Relaxed structures: Pm-3m TbZn(100) on Fm-3m Cu(100)

1 cell of TbZn(100) on 2 of Cu(100), with [001] along [001]; the film is strained by +0.7% and +0.7% in the plane and −0.6% along its normal. The learned potential PET-MAD placed the film on the substrate, for up to three pairs of terminations. DFT then relaxed up to 6 Å on each side of the interface, with the rest of the substrate held and the rest of the film rigid, and the same atoms of each slab alone.

The interface (14 Cu, 4 Tb and 4 Zn atoms), relaxed in r2SCAN+rVV10:
22
Lattice="2.5239 2.5239 0 -2.5239 2.5239 0 0 0 38.4" pbc="T T F"
Cu 0 2.523 7.19
Cu 0 5.047 7.19
Cu -1.263 3.784 8.908
Cu 1.261 3.784 8.908
Cu 0.001 0.001 10.686
Cu 0.001 2.525 10.686
Cu -1.262 1.262 12.44
Cu 1.262 1.262 12.44
Cu 0 0 14.199
Cu 0 2.524 14.199
Cu -1.262 1.262 15.964
Cu 1.262 1.262 15.963
Cu 0 0 17.739
Cu 0 2.524 17.739
Zn 1.262 1.262 19.368
Tb -1.262 1.263 20.756
Zn 1.261 1.263 22.507
Tb -1.263 1.263 24.262
Zn 1.261 1.263 26.025
Tb -1.262 1.262 27.78
Zn 1.262 1.262 29.614
Tb 1.262 3.78 31.236

The strained slab of Pm-3m TbZn(100) alone (4 Tb and 4 Zn atoms), relaxed in r2SCAN+rVV10:
8
Lattice="2.5239 2.5239 0 -2.5239 2.5239 0 0 0 25.6" pbc="T T F"
Zn 1.257 1.261 6.669
Tb 1.257 3.785 8.331
Zn 1.259 1.265 10.127
Tb -1.265 1.267 11.879
Zn 1.259 1.267 13.642
Tb -1.264 1.266 15.397
Zn 1.26 1.266 17.231
Tb 1.26 3.784 18.853

The interface (14 Cu, 4 Tb and 4 Zn atoms), relaxed in r2SCAN+rVV10:
22
Lattice="2.5239 2.5239 0 -2.5239 2.5239 0 0 0 38.4" pbc="T T F"
Cu 0 2.523 6.691
Cu 0 5.047 6.691
Cu -1.263 3.784 8.409
Cu 1.261 3.784 8.409
Cu 0.001 0.001 10.187
Cu 0.001 2.525 10.187
Cu -1.262 1.262 11.941
Cu 1.262 1.262 11.941
Cu 0 2.524 13.706
Cu 2.523 2.524 13.706
Cu 1.261 1.262 15.474
Cu 1.261 3.786 15.479
Cu -0.001 2.524 17.25
Cu 2.522 2.524 17.25
Tb -1.266 1.272 19.582
Zn 1.257 1.272 21.365
Tb -1.268 1.272 23.066
Zn 1.256 1.272 24.769
Tb -1.268 1.272 26.532
Zn 1.258 1.274 28.285
Tb 1.255 3.79 30.072
Zn 1.257 1.267 31.655

The strained slab of Pm-3m TbZn(100) alone (4 Tb and 4 Zn atoms), relaxed in r2SCAN+rVV10:
8
Lattice="2.5239 2.5239 0 -2.5239 2.5239 0 0 0 25.6" pbc="T T F"
Tb -1.268 1.273 6.836
Zn 1.255 1.273 8.437
Tb -1.27 1.274 10.227
Zn 1.252 1.275 11.965
Tb -1.272 1.274 13.728
Zn 1.255 1.277 15.481
Tb 1.251 3.793 17.268
Zn 1.253 1.269 18.852
